K2CdSiO4 (I-4)

This crystal was derived from K2CdTiO4 (I-4; itself a constructed crystal) by replacing Ti by Si.

Method
The geometry is from r2SCAN (our DFT code, 500 eV cutoff) under symmetry constraints. Single-point runs followed with G0W0@HSE06 (VASP). Values from PBEsol (our DFT code) follow a separate relaxation.

Computing times, on virtual CPUs of a shared AMD EPYC server
Method | k-points | One run
r2SCAN (our DFT code) | 6×6×6 | 50 s on 1 CPU
PBEsol (our DFT code) | 6×6×6 | 24 s on 1 CPU
r2SCAN+D3(BJ)-ATM (our DFT code) | 6×6×6 | 22 s on 1 CPU
HSE06 (our DFT code) | 3×3×3 | 26 s on 1 CPU
DD-r2SCANH (our DFT code) | 3×3×3 | 46 s on 1 CPU
G0W0@HSE06 (VASP) | 2×2×2 | not given
QSGW (VASP) | 2×2×2 | not given
G0W0+BSE (VASP) | 5×5×5 | not given
One run is the wall time to compute the 8-atom cell from scratch, at fixed geometry with those k-points, plus any analysis of its bands, orbitals and charges, which differs between methods. One run of DD-r2SCANH (our DFT code) leaves out the run for its permittivity. The time of a method with +BSE in its name includes its semilocal bands and screening, but not the run whose gap it borrows.

The G0W0@HSE06 k-mesh misses a band edge, which was reached by a step of 0.13 eV along the r2SCAN bands.

Structure
data_K2CdSiO4
_symmetry_space_group_name_H-M 'I-4'
_symmetry_Int_Tables_number 82
_cell_length_a 5.816
_cell_length_b 5.816
_cell_length_c 7.452
_cell_angle_alpha 90
_cell_angle_beta 90
_cell_angle_gamma 90
loop_
_atom_site_label
_atom_site_fract_x
_atom_site_fract_y
_atom_site_fract_z
O1 0.1341 0.3045 0.3699
K1 0 0 0
K2 0.5 0 0.25
Si1 0 0.5 0.25
Cd1 0 0 0.5

Properties
Property | Method and value
Band gap (eV) | r2SCAN gives 3.33, G0W0@HSE06 gives 5.52, PBEsol gives 2.76
Formation energy (eV/atom) | r2SCAN gives −2.209, PBEsol gives −2.052
Volume per atom (Å³) | r2SCAN gives 15.75, PBEsol gives 15.71
Mean static permittivity | r2SCAN gives 14.4, PBEsol gives 15.1

In r2SCAN the gap is indirect; the valence edge is mainly O p; the conduction edge is mainly K s and O s. QSGW tends to overestimate gaps. The self-consistent QSGW in the program VASP gives a band gap of 6.56 eV. Excitons were added by the Bethe-Salpeter equation (G0W0+BSE, in VASP), on r2SCAN bands moved rigidly to the gap of G0W0@HSE06. In tests, such excitons' binding energies lay 10 to 90% above those of published calculations. The ions are held still. In a polar crystal their screening weakens the real binding, at times severalfold if it is well under 1 eV. The equation's k-mesh and limited bands can put its refractive index 5% off, or 10% near the absorption edge. Too narrow a borrowed gap puts the excitons too low by as much, and an index too high. In G0W0+BSE, the lowest direct exciton's binding energy is 0.95 eV, the lowest bright exciton's energy is 4.96 eV and the mean refractive index at 589 nm is 1.70. The binding energy counts from the smallest direct gap, and that exciton is bright.

Stability
At 0 K, r2SCAN finds no imaginary vibration at the zone centre, though the machine-learned potential MACE-MPA-0 finds it unstable, with imaginary vibration in a supercell of 64 atoms (down to 46i cm⁻¹).